Relaxed crystal structures

Zn2GeSiN4 (I-4), relaxed in r2SCAN:
{"group": "I-4", "cell": {"a": 4.5, "c": 8.522}, "sites": [["Zn", "2a", 0, 0, 0], ["Zn", "2c", 0, 0.5, 0.25], ["Ge", "2b", 0, 0, 0.5], ["Si", "2d", 0, 0.5, 0.75], ["N", "8g", 0.294, 0.2388, 0.1301]]}

ZnGeN2 (Pca21), relaxed in r2SCAN:
{"group": "Pca2_1", "cell": {"a": 5.445, "b": 6.444, "c": 10.388}, "sites": [["Zn", "4a", 0.4055, 0.8759, 0], ["Zn", "4a", 0.743, 0.3739, 0.2504], ["Ge", "4a", 0.4019, 0.3747, 0.0006], ["Ge", "4a", 0.7443, 0.8756, 0.2502], ["N", "4a", 0.4189, 0.8912, 0.1956], ["N", "4a", 0.3917, 0.3592, 0.1804], ["N", "4a", 0.7711, 0.39, 0.4466], ["N", "4a", 0.7463, 0.8598, 0.4296]]}
